Relaxed structures from a DFT study of the reaction O-H* + AlMe3 → O-AlMe2* + CH4 (first ligand exchange) on α-cristobalite SiO2(101) with 4.9 single silanols per nm²

They can include metastable forms and reference structures, such as a clean host or a free molecule. Learned potentials proposed many of the starting structures, and made any amorphous part.

A slab (AlC3H25O64Si32), relaxed in r2SCAN+rVV10 with the first 40 atoms held:
125
Lattice="12.8567 0 0 -2.0524 12.6918 0 0 0 25" pbc="T T F"
H 7.08 2.814 6
H 3.353 5.987 6
H -0.375 9.16 6
H 8.755 12.333 6
H 1.73 0.184 6.474
H 10.859 3.357 6.474
H 7.132 6.53 6.474
H 3.405 9.703 6.474
O 5.86 1.102 7.332
O 2.133 4.275 7.332
O 11.262 7.448 7.332
O 7.535 10.621 7.332
Si 6.589 2.542 7.355
Si 2.862 5.715 7.355
Si -0.866 8.888 7.355
Si 8.264 12.061 7.355
Si 2.254 0.295 7.843
O 9.267 0.518 7.774
Si 11.383 3.467 7.843
O 5.539 3.691 7.774
Si 7.656 6.64 7.843
O 1.812 6.864 7.774
Si 3.929 9.813 7.843
O 10.941 10.037 7.774
O 0 2.816 7.898
O 9.129 5.989 7.898
O 5.402 9.162 7.898
O 1.675 12.335 7.898
Si 5.232 0.017 8.345
O 2.383 1.84 8.29
Si 1.505 3.19 8.345
O 11.512 5.013 8.29
Si 10.634 6.363 8.345
O 7.785 8.186 8.29
Si 6.907 9.536 8.345
O 4.058 11.358 8.29
O 7.806 2.577 8.414
O 4.078 5.75 8.414
O 0.351 8.923 8.414
O 9.481 12.096 8.414
Si 9.108 1.719 8.854
O 10.408 2.676 8.864
Si 5.379 4.895 8.856
O 6.682 5.848 8.862
Si 1.649 8.065 8.852
O 2.953 9.021 8.864
Si 10.775 11.236 8.851
O -0.774 12.188 8.865
O 1.522 3.835 9.819
O 10.661 7.006 9.822
O 6.972 10.19 9.812
O 5.212 0.619 9.851
O 1.455 7.492 10.35
O 10.536 10.653 10.335
O 8.93 1.148 10.357
O 5.202 4.353 10.369
O 0.132 2.129 11.249
O 9.247 5.31 11.234
O 5.494 8.493 11.159
Si 6.29 9.902 11.231
Si 4.583 0.401 11.327
Si 0.872 3.57 11.267
Si 10.006 6.741 11.266
O 1.702 11.703 11.347
O -0.174 4.753 11.609
O 8.966 7.926 11.612
O 5.254 11.1 11.552
O 3.631 1.64 11.718
Si 9.431 1.343 11.888
Si 5.69 4.565 11.902
Si 1.938 7.681 11.883
Si 11.052 10.821 11.86
O -0.344 10.158 12.011
O 10.904 0.741 12.121
O 7.158 3.944 12.136
O 3.426 7.092 12.093
O 9.516 2.9 12.293
O 5.815 6.132 12.299
Si 4.963 7.498 12.33
O 2.046 9.24 12.297
O -1.649 12.379 12.255
O 5.794 0.364 12.41
Si 12.46 1.084 12.381
O 2.044 3.635 12.371
Si 8.709 4.295 12.385
O 11.171 6.773 12.387
O 7.42 9.917 12.382
Si 1.163 10.592 12.401
Si -0.379 5.89 12.748
Si 5.08 12.221 12.696
O 8.387 0.525 12.826
Si 3.364 2.813 12.814
O 0.912 6.864 12.828
Si 8.739 9.054 12.755
O 10.01 10.049 12.83
O 4.643 3.804 12.862
O 5.158 8.302 13.748
O -0.174 1.751 13.847
O 8.936 4.996 13.838
O 1.275 11.237 13.878
H 4.951 10.381 13.989
O 4.915 11.35 14.107
H 0.722 1.703 14.21
H 9.834 4.938 14.194
O -0.744 5.197 14.174
H 6.022 8.196 14.173
O 8.374 8.345 14.172
O 2.971 2.238 14.272
H 8.741 7.472 14.347
H -0.299 4.376 14.407
H 1.628 10.723 14.612
H 3.659 1.79 14.794
H 4.573 0.362 14.973
H 5.909 1.541 15.116
H 3.126 9.526 15.449
C 5.377 0.728 15.62
Al 4.38 11.783 15.977
C 3.226 10.199 16.312
H 6.75 12.686 16.448
H 4.94 1.127 16.541
H 2.212 10.486 16.622
H 6.682 10.967 16.815
C 6.117 11.903 16.878
H 3.604 9.563 17.119
H 6.018 12.132 17.943

A slab (AlC3H25O64Si32), relaxed in r2SCAN+rVV10 with the first 40 atoms held:
125
Lattice="12.8567 0 0 -2.0524 12.6918 0 0 0 25" pbc="T T F"
H 7.08 2.814 6
H 3.353 5.987 6
H -0.375 9.16 6
H 8.755 12.333 6
H 1.73 0.184 6.474
H 10.859 3.357 6.474
H 7.132 6.53 6.474
H 3.405 9.703 6.474
O 5.86 1.102 7.332
O 2.133 4.275 7.332
O 11.262 7.448 7.332
O 7.535 10.621 7.332
Si 6.589 2.542 7.355
Si 2.862 5.715 7.355
Si -0.866 8.888 7.355
Si 8.264 12.061 7.355
Si 2.254 0.295 7.843
O 9.267 0.518 7.774
Si 11.383 3.467 7.843
O 5.539 3.691 7.774
Si 7.656 6.64 7.843
O 1.812 6.864 7.774
Si 3.929 9.813 7.843
O 10.941 10.037 7.774
O 0 2.816 7.898
O 9.129 5.989 7.898
O 5.402 9.162 7.898
O 1.675 12.335 7.898
Si 5.232 0.017 8.345
O 2.383 1.84 8.29
Si 1.505 3.19 8.345
O 11.512 5.013 8.29
Si 10.634 6.363 8.345
O 7.785 8.186 8.29
Si 6.907 9.536 8.345
O 4.058 11.358 8.29
O 7.806 2.577 8.414
O 4.078 5.75 8.414
O 0.351 8.923 8.414
O 9.481 12.096 8.414
Si 9.108 1.719 8.854
O 10.408 2.675 8.865
Si 5.379 4.895 8.856
O 6.682 5.848 8.862
Si 1.649 8.065 8.852
O 2.953 9.021 8.864
Si 10.775 11.236 8.85
O -0.775 12.188 8.865
O 1.524 3.836 9.818
O 10.661 7.005 9.823
O 6.972 10.19 9.811
O 5.212 0.619 9.851
O 10.537 10.653 10.335
O 8.927 1.148 10.357
O 5.202 4.355 10.37
O 1.455 7.492 10.35
O 0.132 2.128 11.245
O 9.247 5.308 11.235
O 5.494 8.493 11.158
Si 6.289 9.902 11.231
Si 4.583 0.401 11.326
Si 0.872 3.569 11.265
Si 10.006 6.739 11.267
O 1.703 11.703 11.346
O -0.173 4.753 11.607
O 8.967 7.925 11.613
O 5.253 11.1 11.552
O 3.63 1.641 11.717
Si 9.429 1.341 11.888
Si 5.69 4.567 11.903
Si 1.938 7.682 11.884
Si 11.053 10.822 11.86
O -0.343 10.16 12.012
O 10.903 0.74 12.117
O 7.157 3.945 12.138
O 3.426 7.093 12.094
O 9.513 2.897 12.296
O 5.814 6.133 12.301
Si 4.962 7.5 12.331
O 2.045 9.24 12.298
O -1.65 12.38 12.255
O 5.793 0.365 12.41
Si 12.459 1.085 12.377
O 2.043 3.634 12.371
Si 8.709 4.293 12.387
O 11.172 6.771 12.388
O 7.42 9.917 12.381
Si 1.164 10.593 12.402
Si -0.378 5.888 12.748
Si 5.077 12.219 12.697
O 8.386 0.521 12.828
Si 3.364 2.813 12.814
O 0.912 6.863 12.828
Si 8.74 9.054 12.755
O 10.01 10.049 12.83
O 4.641 3.805 12.862
O 5.158 8.306 13.748
O -0.174 1.755 13.841
O 8.937 4.994 13.839
O 1.277 11.24 13.878
H 4.948 10.375 13.988
O 4.905 11.345 14.106
H 0.72 1.702 14.207
H 9.835 4.934 14.196
O -0.742 5.192 14.173
H 6.02 8.199 14.175
O 8.374 8.348 14.173
O 2.973 2.239 14.272
H 8.742 7.475 14.349
H -0.301 4.367 14.4
H 1.637 10.729 14.613
H 3.662 1.792 14.795
H 4.566 0.368 14.986
H 5.91 1.539 15.115
H 3.163 9.481 15.483
C 5.379 0.73 15.626
Al 4.368 11.775 15.98
C 3.205 10.196 16.317
H 6.739 12.666 16.474
H 4.951 1.132 16.55
H 2.172 10.48 16.558
H 6.666 10.942 16.818
C 6.101 11.878 16.887
H 3.547 9.608 17.175
H 5.992 12.092 17.956

A slab (AlC3H25O64Si32), relaxed in r2SCAN+rVV10 with the first 40 atoms held:
125
Lattice="12.8567 0 0 -2.0524 12.6918 0 0 0 25" pbc="T T F"
H 7.08 2.814 6
H 3.353 5.987 6
H -0.375 9.16 6
H 8.755 12.333 6
H 1.73 0.184 6.474
H 10.859 3.357 6.474
H 7.132 6.53 6.474
H 3.405 9.703 6.474
O 5.86 1.102 7.332
O 2.133 4.275 7.332
O 11.262 7.448 7.332
O 7.535 10.621 7.332
Si 6.589 2.542 7.355
Si 2.862 5.715 7.355
Si -0.866 8.888 7.355
Si 8.264 12.061 7.355
Si 2.254 0.295 7.843
O 9.267 0.518 7.774
Si 11.383 3.467 7.843
O 5.539 3.691 7.774
Si 7.656 6.64 7.843
O 1.812 6.864 7.774
Si 3.929 9.813 7.843
O 10.941 10.037 7.774
O 0 2.816 7.898
O 9.129 5.989 7.898
O 5.402 9.162 7.898
O 1.675 12.335 7.898
Si 5.232 0.017 8.345
O 2.383 1.84 8.29
Si 1.505 3.19 8.345
O 11.512 5.013 8.29
Si 10.634 6.363 8.345
O 7.785 8.186 8.29
Si 6.907 9.536 8.345
O 4.058 11.358 8.29
O 7.806 2.577 8.414
O 4.078 5.75 8.414
O 0.351 8.923 8.414
O 9.481 12.096 8.414
Si 9.103 1.718 8.847
Si 10.774 11.238 8.847
O 10.408 2.671 8.863
Si 5.38 4.893 8.852
O 6.681 5.849 8.863
Si 1.65 8.067 8.859
O 2.953 9.022 8.864
O -0.771 12.185 8.867
O 5.281 0.617 9.839
O 1.547 3.795 9.842
O 10.663 7.005 9.824
O 6.926 10.187 9.819
O 8.874 1.134 10.33
O 10.52 10.671 10.337
O 5.208 4.323 10.355
O 1.46 7.538 10.377
O 9.256 5.308 11.238
O 5.499 8.499 11.221
Si 4.644 0.384 11.293
O 0.096 2.128 11.269
Si 0.901 3.531 11.296
Si 10.021 6.733 11.277
Si 6.272 9.922 11.266
O 1.771 11.673 11.32
O 3.62 1.597 11.589
O -0.112 4.738 11.633
O 8.994 7.922 11.641
O 5.245 11.111 11.632
Si 9.406 1.319 11.846
Si 5.711 4.537 11.882
Si 1.937 7.692 11.921
Si 11.032 10.84 11.858
O 10.869 0.655 11.99
O -0.351 10.189 11.971
O 7.179 3.918 12.117
O 3.426 7.114 12.12
O 9.561 2.88 12.228
O 5.805 6.098 12.27
O -1.666 12.39 12.291
O 5.779 0.379 12.436
Si 12.385 1.07 12.358
O 2.066 3.516 12.426
Si 8.736 4.261 12.368
O 11.197 6.746 12.387
Si 4.974 7.478 12.372
O 2.001 9.248 12.392
O 7.442 9.926 12.378
Si 1.148 10.606 12.354
Si 3.431 2.71 12.747
O 8.368 0.571 12.826
O 4.661 3.752 12.833
Si -0.358 5.866 12.771
O 0.929 6.841 12.848
Si 8.747 9.062 12.767
O 10.025 10.052 12.841
Si 5.074 12.23 12.8
O 12.522 1.785 13.81
O 8.958 4.914 13.84
O 5.164 8.177 13.829
O 1.179 11.33 13.856
H 1.378 12.281 13.893
O 3.32 1.843 14.126
H 9.863 4.89 14.181
O -0.723 5.138 14.18
H 6.063 8.194 14.186
O 8.373 8.39 14.198
H -0.373 4.249 14.317
H 4.743 10.617 14.324
O 4.936 11.557 14.257
H -0.874 8.851 14.409
H 8.862 7.613 14.484
H -0.099 1.211 14.555
H 3.627 2.225 14.951
H -1.881 11.929 15.03
H 0.618 8.249 15.135
C -0.21 8.95 15.274
H 1.416 0.458 15.447
Al 0.368 10.796 15.633
C -1.062 12.175 15.715
H -0.778 8.585 16.139
H 2.726 10.388 16.612
H 2.363 12.104 16.658
H -1.49 12.272 16.717
C 1.923 11.11 16.793
H 1.667 11.03 17.854

A slab (AlC3H25O64Si32), relaxed in r2SCAN+rVV10 with the first 40 atoms held:
125
Lattice="12.8567 0 0 -2.0524 12.6918 0 0 0 25" pbc="T T F"
H 7.08 2.814 6
H 3.353 5.987 6
H -0.375 9.16 6
H 8.755 12.333 6
H 1.73 0.184 6.474
H 10.859 3.357 6.474
H 7.132 6.53 6.474
H 3.405 9.703 6.474
O 5.86 1.102 7.332
O 2.133 4.275 7.332
O 11.262 7.448 7.332
O 7.535 10.621 7.332
Si 6.589 2.542 7.355
Si 2.862 5.715 7.355
Si -0.866 8.888 7.355
Si 8.264 12.061 7.355
Si 2.254 0.294 7.843
O 9.266 0.518 7.774
Si 11.383 3.467 7.843
O 5.539 3.691 7.774
Si 7.656 6.64 7.843
O 1.812 6.864 7.774
Si 3.929 9.813 7.843
O 10.942 10.037 7.774
O 0 2.816 7.898
O 9.129 5.989 7.898
O 5.402 9.162 7.898
O 1.675 12.335 7.898
Si 5.232 0.017 8.345
O 2.383 1.84 8.29
Si 1.505 3.19 8.345
O 11.512 5.013 8.29
Si 10.634 6.363 8.345
O 7.785 8.186 8.29
Si 6.907 9.536 8.345
O 4.058 11.358 8.29
O 7.806 2.577 8.414
O 4.078 5.75 8.414
O 0.351 8.923 8.414
O 9.48 12.096 8.414
Si 5.381 4.894 8.848
Si 1.651 8.062 8.85
Si 9.101 1.717 8.851
O 10.407 2.669 8.865
O 6.679 5.853 8.862
O 2.949 9.024 8.864
Si 10.781 11.239 8.851
O -0.772 12.193 8.865
O 5.222 0.651 9.829
O 1.537 3.816 9.832
O 10.651 7.009 9.824
O 6.932 10.193 9.818
O 8.864 1.135 10.339
O 5.221 4.313 10.344
O 1.468 7.461 10.338
O 10.607 10.664 10.352
O 5.444 8.563 11.224
Si 4.594 0.485 11.3
O 0.045 2.21 11.273
Si 0.869 3.601 11.282
O 9.245 5.351 11.28
Si 10.01 6.778 11.284
Si 6.255 9.962 11.259
O 1.759 11.756 11.378
O 3.598 1.704 11.634
O -0.13 4.83 11.592
O 8.994 7.987 11.627
O 5.25 11.18 11.596
Si 9.399 1.33 11.855
Si 5.724 4.571 11.862
Si 1.963 7.673 11.865
Si 11.066 10.899 11.886
O 10.864 0.678 11.999
O 7.177 3.932 12.136
O 3.438 7.077 12.11
O 9.546 2.894 12.223
O 5.858 6.146 12.185
O 2.073 9.257 12.185
O -0.32 10.276 12.154
O -1.657 12.464 12.248
Si 4.978 7.487 12.349
O 5.791 0.521 12.383
Si 12.376 1.127 12.358
O 2.021 3.614 12.419
Si 8.732 4.279 12.391
O 11.186 6.817 12.395
O 7.409 9.954 12.391
Si 1.23 10.606 12.373
Si 5.024 12.302 12.743
Si 3.391 2.838 12.783
O 4.648 3.854 12.828
Si -0.362 5.936 12.756
O 0.925 6.914 12.839
Si 8.746 9.122 12.759
O 10.009 10.131 12.834
O 8.377 0.561 12.853
O 12.509 1.814 13.819
O 5.188 8.139 13.825
O 8.958 4.894 13.876
O 1.473 11.126 13.937
O 4.58 11.592 14.144
O 3.197 2.173 14.246
H 9.869 4.892 14.202
O -0.721 5.2 14.161
H 6.08 8.077 14.193
O 8.396 8.454 14.198
H 2.401 11.32 14.173
H -0.292 4.357 14.348
H 5.028 10.787 14.422
H 0.003 1.254 14.53
H -0.881 8.869 14.49
H 8.986 7.784 14.554
H 3.961 2.107 14.821
H -1.797 11.948 14.959
H 1.584 0.451 15.138
H 0.504 8.206 15.359
C -0.272 8.977 15.394
Al 0.425 10.805 15.634
C -0.934 12.247 15.562
H -0.924 8.725 16.24
H -1.301 12.5 16.562
H 2.764 10.375 16.68
C 1.954 11.094 16.844
H 2.392 12.095 16.754
H 1.662 10.986 17.894

A slab (AlC2H21O64Si32), relaxed in r2SCAN+rVV10 with the first 40 atoms held:
120
Lattice="12.8567 0 0 -2.0524 12.6918 0 0 0 25" pbc="T T F"
H 7.08 2.814 6
H 3.353 5.987 6
H -0.375 9.16 6
H 8.755 12.333 6
H 1.73 0.184 6.474
H 10.859 3.357 6.474
H 7.132 6.53 6.474
H 3.405 9.703 6.474
O 5.86 1.102 7.332
O 2.133 4.275 7.332
O 11.262 7.448 7.332
O 7.535 10.621 7.332
Si 6.589 2.542 7.355
Si 2.862 5.715 7.355
Si -0.866 8.888 7.355
Si 8.264 12.061 7.355
Si 2.254 0.295 7.843
O 9.267 0.518 7.774
Si 11.383 3.467 7.843
O 5.539 3.691 7.774
Si 7.656 6.64 7.843
O 1.812 6.864 7.774
Si 3.929 9.813 7.843
O 10.941 10.037 7.774
O 0 2.816 7.898
O 9.129 5.989 7.898
O 5.402 9.162 7.898
O 1.675 12.335 7.898
Si 5.232 0.017 8.345
O 2.383 1.84 8.29
Si 1.505 3.19 8.345
O 11.512 5.013 8.29
Si 10.634 6.363 8.345
O 7.785 8.186 8.29
Si 6.907 9.536 8.345
O 4.058 11.358 8.29
O 7.806 2.577 8.414
O 4.078 5.75 8.414
O 0.351 8.923 8.414
O 9.481 12.096 8.414
Si 9.105 1.719 8.855
O 10.407 2.674 8.866
Si 5.378 4.894 8.855
O 6.682 5.848 8.863
Si 1.65 8.064 8.852
O 2.953 9.019 8.862
Si 10.782 11.237 8.856
O -0.777 12.198 8.861
O 5.225 0.668 9.823
O 1.511 3.836 9.82
O 10.642 7 9.826
O 6.954 10.188 9.815
O 1.455 7.481 10.345
O 8.91 1.147 10.36
O 5.193 4.348 10.366
O 10.611 10.656 10.354
O 0.026 2.202 11.247
O 5.465 8.515 11.184
Si 6.258 9.924 11.234
O 1.683 11.727 11.239
Si 4.528 0.44 11.261
Si 0.821 3.614 11.255
O 9.192 5.346 11.264
Si 9.969 6.77 11.269
O 5.221 11.13 11.537
O 3.558 1.675 11.622
O -0.188 4.835 11.576
O 8.948 7.981 11.594
Si 9.372 1.35 11.901
Si 5.646 4.567 11.908
Si 1.915 7.73 11.879
Si 11.07 10.883 11.895
O 3.392 7.124 12.136
O 10.843 0.76 12.169
O 7.112 3.957 12.177
O 2.038 9.295 12.219
O -0.325 10.285 12.197
O -1.691 12.458 12.238
O 9.455 2.911 12.291
O 5.764 6.133 12.297
O 5.727 0.444 12.366
Si 12.396 1.143 12.385
O 1.979 3.647 12.381
Si 8.665 4.314 12.406
O 11.127 6.811 12.399
Si 4.934 7.514 12.354
O 7.389 9.961 12.387
Si 1.23 10.689 12.427
Si -0.404 5.947 12.738
Si 8.724 9.108 12.74
Si 4.982 12.258 12.657
O 8.317 0.523 12.834
Si 3.304 2.803 12.763
O 4.584 3.791 12.848
O 0.868 6.94 12.83
O 9.987 10.11 12.824
O -0.215 1.811 13.849
O 5.172 8.29 13.777
O 1.599 11.347 13.823
O 8.913 4.991 13.866
H 4.927 10.494 14.092
O 4.585 11.406 14.051
H 0.692 1.762 14.183
O 2.912 2.141 14.188
H 9.822 4.954 14.194
O -0.754 5.215 14.151
H 6.051 8.18 14.167
O 8.366 8.396 14.16
H -0.324 4.376 14.344
H 8.779 7.548 14.357
H 3.541 1.573 14.65
Al 2.844 11.45 15.054
H 5.403 1.33 15.227
H 2.933 8.916 15.49
C 5.056 0.528 15.892
C 3.038 9.817 16.101
H 4.155 0.881 16.407
H 3.997 9.741 16.623
H 5.819 0.464 16.675
H 2.264 9.761 16.873

A slab (AlC2H21O64Si32), relaxed in r2SCAN+rVV10 with the first 40 atoms held:
120
Lattice="12.8567 0 0 -2.0524 12.6918 0 0 0 25" pbc="T T F"
H 7.08 2.814 6
H 3.353 5.987 6
H -0.375 9.16 6
H 8.755 12.333 6
H 1.73 0.184 6.474
H 10.859 3.357 6.474
H 7.132 6.53 6.474
H 3.405 9.703 6.474
O 5.86 1.102 7.332
O 2.133 4.275 7.332
O 11.262 7.448 7.332
O 7.535 10.621 7.332
Si 6.589 2.542 7.355
Si 2.862 5.715 7.355
Si -0.866 8.888 7.355
Si 8.264 12.061 7.355
Si 2.254 0.295 7.843
O 9.267 0.518 7.774
Si 11.383 3.467 7.843
O 5.539 3.691 7.774
Si 7.656 6.64 7.843
O 1.812 6.864 7.774
Si 3.929 9.813 7.843
O 10.941 10.037 7.774
O 0 2.816 7.898
O 9.129 5.989 7.898
O 5.402 9.162 7.898
O 1.675 12.335 7.898
Si 5.232 0.017 8.345
O 2.383 1.84 8.29
Si 1.505 3.19 8.345
O 11.512 5.013 8.29
Si 10.634 6.363 8.345
O 7.785 8.186 8.29
Si 6.907 9.536 8.345
O 4.058 11.358 8.29
O 7.806 2.577 8.414
O 4.078 5.75 8.414
O 0.351 8.923 8.414
O 9.481 12.096 8.414
Si 9.105 1.718 8.856
O 10.406 2.674 8.865
Si 5.378 4.894 8.855
O 6.681 5.848 8.863
Si 1.65 8.065 8.852
O 2.953 9.02 8.862
Si 10.782 11.237 8.856
O -0.777 12.198 8.861
O 5.225 0.667 9.823
O 1.509 3.837 9.819
O 10.641 7 9.826
O 6.953 10.19 9.814
O 1.457 7.478 10.344
O 8.911 1.144 10.359
O 5.193 4.347 10.366
O 10.613 10.655 10.353
O 0.022 2.208 11.25
O 5.46 8.521 11.184
Si 6.255 9.929 11.233
O 1.678 11.736 11.245
Si 4.528 0.445 11.262
Si 0.819 3.619 11.256
O 9.186 5.353 11.267
Si 9.966 6.775 11.269
O 5.219 11.137 11.535
O 3.56 1.684 11.618
O -0.187 4.842 11.574
O 8.948 7.988 11.593
Si 9.372 1.353 11.901
Si 5.645 4.57 11.908
Si 1.916 7.734 11.878
Si 11.071 10.886 11.895
O 3.391 7.127 12.14
O 10.842 0.762 12.173
O 7.11 3.96 12.181
O 2.039 9.3 12.209
O -0.326 10.287 12.2
O -1.69 12.463 12.23
O 9.455 2.915 12.284
O 5.764 6.137 12.291
O 5.726 0.449 12.368
Si 12.396 1.146 12.385
O 1.977 3.652 12.381
Si 8.663 4.317 12.407
O 11.124 6.815 12.399
Si 4.934 7.517 12.354
O 7.386 9.965 12.386
Si 1.23 10.692 12.429
Si -0.405 5.953 12.738
Si 8.723 9.115 12.74
Si 4.982 12.263 12.658
O 8.316 0.528 12.834
Si 3.302 2.809 12.761
O 4.58 3.798 12.849
O 0.865 6.948 12.829
O 9.984 10.118 12.824
O 5.176 8.292 13.778
O 1.602 11.341 13.828
O -0.211 1.81 13.85
O 8.915 4.988 13.869
O -0.755 5.221 14.15
H 4.929 10.498 14.094
O 4.585 11.41 14.051
H 0.699 1.765 14.179
O 2.909 2.141 14.184
H 9.826 4.956 14.192
H 6.057 8.185 14.164
O 8.363 8.403 14.159
H -0.319 4.386 14.348
H 8.787 7.564 14.366
H 3.534 1.563 14.639
Al 2.846 11.46 15.057
H 5.401 1.345 15.212
H 3.071 8.933 15.521
C 5.058 0.545 15.879
C 3.055 9.844 16.128
H 4.162 0.9 16.4
H 5.826 0.482 16.658
H 3.967 9.843 16.732
H 2.221 9.735 16.829

A slab (AlC2H21O64Si32), relaxed in r2SCAN+rVV10 with the first 40 atoms held:
120
Lattice="12.8567 0 0 -2.0524 12.6918 0 0 0 25" pbc="T T F"
H 7.08 2.814 6
H 3.353 5.987 6
H -0.375 9.16 6
H 8.755 12.333 6
H 1.73 0.184 6.474
H 10.859 3.357 6.474
H 7.132 6.53 6.474
H 3.405 9.703 6.474
O 5.86 1.102 7.332
O 2.133 4.275 7.332
O 11.262 7.448 7.332
O 7.535 10.621 7.332
Si 6.589 2.542 7.355
Si 2.862 5.715 7.355
Si -0.866 8.888 7.355
Si 8.264 12.061 7.355
Si 2.254 0.295 7.843
O 9.267 0.518 7.774
Si 11.383 3.467 7.843
O 5.539 3.691 7.774
Si 7.656 6.64 7.843
O 1.812 6.864 7.774
Si 3.929 9.813 7.843
O 10.941 10.037 7.774
O 0 2.816 7.898
O 9.129 5.989 7.898
O 5.402 9.162 7.898
O 1.675 12.335 7.898
Si 5.232 0.017 8.345
O 2.383 1.84 8.29
Si 1.505 3.19 8.345
O 11.512 5.013 8.29
Si 10.634 6.363 8.345
O 7.785 8.186 8.29
Si 6.907 9.536 8.345
O 4.058 11.358 8.29
O 7.806 2.577 8.414
O 4.078 5.75 8.414
O 0.351 8.923 8.414
O 9.481 12.096 8.414
Si 1.644 8.063 8.847
Si 9.105 1.719 8.857
O 10.407 2.673 8.865
Si 5.377 4.895 8.858
O 6.682 5.847 8.864
O 2.954 9.013 8.866
Si 10.784 11.238 8.854
O -0.776 12.2 8.86
O 5.234 0.66 9.827
O 1.528 3.837 9.818
O 10.642 7.001 9.826
O 6.971 10.156 9.83
O 1.397 7.468 10.326
O 8.911 1.154 10.365
O 5.183 4.37 10.377
O 10.625 10.662 10.353
O 0.05 2.175 11.217
Si 0.839 3.589 11.25
O 5.497 8.488 11.231
O 1.736 11.677 11.236
Si 4.556 0.402 11.268
O 9.21 5.329 11.257
Si 9.982 6.758 11.273
Si 6.308 9.89 11.266
O 3.568 1.619 11.644
O -0.18 4.795 11.579
O 8.961 7.959 11.619
O 5.271 11.103 11.553
Si 1.895 7.676 11.848
Si 9.385 1.351 11.904
Si 5.637 4.562 11.922
Si -1.761 10.885 11.892
O 3.368 7.029 12.012
O 10.86 0.761 12.151
O 7.112 3.962 12.158
O 2.05 9.232 12.219
O -0.3 10.276 12.179
O -1.661 12.459 12.245
O 9.455 2.908 12.313
Si 4.876 7.488 12.341
O 5.758 0.411 12.372
Si 12.414 1.137 12.369
O 1.995 3.606 12.379
Si 8.663 4.314 12.402
O 5.726 6.117 12.375
O 11.149 6.782 12.391
O 7.426 9.909 12.427
Si 1.262 10.641 12.417
Si -0.4 5.902 12.744
Si 5.02 12.235 12.664
O 8.343 0.513 12.842
Si 3.315 2.761 12.77
O 0.88 6.889 12.835
Si 8.785 9.081 12.786
O 10.012 10.129 12.819
O 4.594 3.748 12.851
O 4.988 8.353 13.728
O -0.207 1.837 13.823
O 1.644 11.286 13.818
O 8.873 5.012 13.859
H 4.996 10.466 14.069
O 4.633 11.374 14.057
H 0.693 1.773 14.174
O 2.924 2.113 14.204
H 9.779 5.031 14.195
O -0.745 5.161 14.151
O 8.656 8.389 14.237
H -0.405 4.268 14.28
H 8.519 7.438 14.275
H 4.539 8.042 14.521
H 3.537 1.516 14.65
Al 2.897 11.352 15.038
H 5.391 1.217 15.328
H 2.721 8.811 15.423
C 5.045 0.389 15.959
C 3.102 9.657 16.008
H 4.134 9.44 16.306
H 4.108 0.697 16.437
H 5.776 0.33 16.772
H 2.523 9.658 16.937

A slab (AlC2H21O64Si32), relaxed in r2SCAN+rVV10 with the first 40 atoms held:
120
Lattice="12.8567 0 0 -2.0524 12.6918 0 0 0 25" pbc="T T F"
H 7.08 2.814 6
H 3.353 5.987 6
H -0.375 9.16 6
H 8.755 12.333 6
H 1.73 0.184 6.474
H 10.859 3.357 6.474
H 7.132 6.53 6.474
H 3.405 9.703 6.474
O 5.86 1.102 7.332
O 2.133 4.275 7.332
O 11.262 7.448 7.332
O 7.535 10.621 7.332
Si 6.589 2.542 7.355
Si 2.862 5.715 7.355
Si -0.866 8.888 7.355
Si 8.264 12.061 7.355
Si 2.254 0.294 7.843
O 9.266 0.518 7.774
Si 11.383 3.467 7.843
O 5.539 3.691 7.774
Si 7.656 6.64 7.843
O 1.812 6.864 7.774
Si 3.929 9.813 7.843
O 10.942 10.037 7.774
O 0 2.816 7.898
O 9.129 5.989 7.898
O 5.402 9.162 7.898
O 1.675 12.335 7.898
Si 5.232 0.017 8.345
O 2.383 1.84 8.29
Si 1.505 3.19 8.345
O 11.512 5.013 8.29
Si 10.634 6.363 8.345
O 7.785 8.186 8.29
Si 6.907 9.536 8.345
O 4.058 11.358 8.29
O 7.806 2.577 8.414
O 4.078 5.75 8.414
O 0.351 8.923 8.414
O 9.48 12.096 8.414
Si 9.105 1.717 8.856
O 10.406 2.674 8.866
Si 5.378 4.894 8.856
O 6.681 5.849 8.863
Si 1.65 8.065 8.852
O 2.954 9.02 8.862
Si 10.782 11.237 8.856
O -0.778 12.198 8.861
O 5.225 0.668 9.823
O 1.508 3.838 9.82
O 10.638 7.001 9.826
O 6.952 10.192 9.813
O 1.459 7.482 10.345
O 8.913 1.14 10.359
O 5.195 4.346 10.367
O 10.612 10.653 10.352
O 5.456 8.526 11.184
Si 6.252 9.934 11.232
O 1.674 11.741 11.243
Si 4.526 0.449 11.26
O 0.015 2.216 11.254
Si 0.816 3.625 11.256
O 9.18 5.36 11.271
Si 9.963 6.78 11.27
O 5.217 11.143 11.532
O 3.56 1.69 11.614
O -0.185 4.852 11.573
O 8.949 7.997 11.593
Si 9.372 1.354 11.9
Si 5.644 4.573 11.908
Si 1.916 7.74 11.88
Si 11.07 10.89 11.893
O 3.39 7.134 12.148
O 10.841 0.764 12.179
O 7.108 3.963 12.188
O 2.039 9.307 12.21
O -0.328 10.289 12.2
O -1.69 12.467 12.22
O 9.453 2.918 12.275
O 5.762 6.141 12.286
O 5.723 0.453 12.369
Si 12.395 1.149 12.387
O 1.975 3.657 12.381
Si 8.662 4.319 12.409
O 11.121 6.82 12.399
Si 4.934 7.522 12.356
O 7.383 9.972 12.385
Si 1.227 10.697 12.428
Si -0.406 5.961 12.737
Si 8.72 9.124 12.739
Si 4.979 12.267 12.657
O 8.313 0.533 12.834
Si 3.3 2.813 12.759
O 4.577 3.804 12.849
O 0.863 6.956 12.83
O 9.982 10.126 12.824
O 5.184 8.292 13.779
O 1.597 11.349 13.826
O -0.207 1.802 13.855
O 8.919 4.98 13.873
O -0.76 5.231 14.15
H 4.928 10.501 14.094
O 4.583 11.413 14.05
H 0.706 1.764 14.176
O 2.907 2.142 14.181
H 9.834 4.953 14.189
H 6.07 8.191 14.156
O 8.354 8.417 14.16
H -0.3 4.414 14.37
H 8.801 7.597 14.392
H 3.529 1.559 14.633
Al 2.843 11.461 15.056
H 5.391 1.348 15.228
H 3.074 8.934 15.494
C 5.045 0.542 15.887
C 3.047 9.835 16.113
H 4.14 0.89 16.397
H 5.804 0.481 16.676
H 3.952 9.829 16.729
H 2.205 9.713 16.802
